Relaxed structures from a DFT study of the Σ3 (110)/(114)[1-10] asymmetric tilt grain boundary in bcc W

They can include metastable forms and reference structures, such as a clean host or a free molecule. Learned potentials proposed many of the starting structures, and made any amorphous part.

One form of the boundary (W39), relaxed in r2SCAN:
39
Lattice="4.4816 0 0 2.2408 4.7535 -0.0021 2.2408 -0.509 29.6491" pbc="T T T"
W 3.361 0.794 -0.002
W 1.12 2.377 0
W 3.361 3.946 0.002
W 1.12 0.795 2.245
W 3.361 2.376 2.24
W 5.602 3.958 2.244
W 3.361 0.779 4.485
W 5.602 2.371 4.489
W 3.361 3.968 4.462
W 3.361 2.421 6.613
W 5.602 3.94 6.72
W 1.12 0.763 6.813
W 3.361 1.012 8.691
W 3.361 3.75 9.141
W 5.602 1.601 9.998
W 5.602 4.19 10.726
W 3.361 2.131 11.47
W 1.12 0.011 12.208
W 5.602 2.649 12.973
W 3.361 0.531 13.692
W 3.361 3.177 14.46
W 5.602 1.054 15.189
W 5.602 3.7 15.956
W 3.361 1.582 16.676
W 7.843 4.22 17.441
W 5.602 2.1 18.179
W 3.361 0.041 18.923
W 3.361 2.63 19.651
W 5.602 0.481 20.508
W 5.602 3.219 20.958
W 7.843 3.468 22.836
W 3.361 0.291 22.929
W 5.602 1.81 23.036
W 5.602 0.263 25.187
W 3.361 1.86 25.16
W 5.602 3.452 25.164
W 3.361 0.273 27.405
W 5.602 1.855 27.409
W 7.843 3.436 27.404

One form of the boundary (W70), relaxed in r2SCAN:
70
Lattice="6.7224 4.7535 -0.0024 -2.2408 4.7535 -0.0023 -2.2424 1.6888 26.6617" pbc="T T T"
W 0 0 0
W 0.001 3.169 0.002
W 2.241 4.753 0
W 0.002 6.329 0.008
W 4.48 6.325 -0.002
W 0 1.583 2.229
W 2.242 3.164 2.249
W -0.005 4.759 2.243
W 4.486 4.756 2.234
W 2.24 6.327 2.241
W 4.478 7.92 2.245
W 0.021 3.17 4.449
W -2.233 4.734 4.474
W 2.236 4.735 4.47
W 0.007 6.329 4.524
W 4.472 6.328 4.474
W 2.217 7.958 4.453
W -0.053 1.654 6.549
W 2.282 6.427 6.521
W 4.476 7.915 6.71
W 0.028 4.666 6.836
W 4.468 4.697 6.83
W -0.001 7.223 7.741
W 2.24 5.016 8.594
W -2.244 5.039 8.652
W 2.267 7.728 9.145
W -0.03 2.972 9.166
W 0.007 5.609 9.978
W 4.474 5.604 9.982
W 2.235 3.473 10.741
W 4.483 8.21 10.727
W -2.245 6.139 11.479
W 2.243 6.135 11.466
W 0.004 4.007 12.212
W 2.235 8.767 12.196
W 0.004 6.647 12.957
W 4.476 6.651 12.967
W -2.237 4.532 13.696
W 2.235 4.536 13.705
W 0.004 2.415 14.466
W 2.235 7.176 14.45
W -0.004 5.047 15.197
W 4.484 5.044 15.184
W -2.244 2.973 15.935
W 0.004 7.709 15.922
W -2.235 5.579 16.681
W 2.232 5.574 16.684
W -0.027 3.454 17.517
W 2.269 8.211 17.496
W 4.483 6.144 18.011
W -0.001 6.166 18.069
W 2.24 3.959 18.921
W -2.229 6.486 19.832
W 2.211 6.517 19.827
W -2.237 3.268 19.952
W -0.043 4.756 20.141
W 2.292 9.529 20.113
W 2.232 4.854 22.139
W 0.022 3.225 22.21
W -2.233 4.854 22.189
W 0.003 6.447 22.193
W 4.472 6.448 22.189
W 2.218 8.012 22.213
W -2.239 3.263 24.418
W -0.001 4.856 24.422
W -2.247 6.427 24.428
W 2.244 6.423 24.42
W -0.003 8.019 24.414
W 2.239 9.6 24.433
W -0.004 9.607 26.652
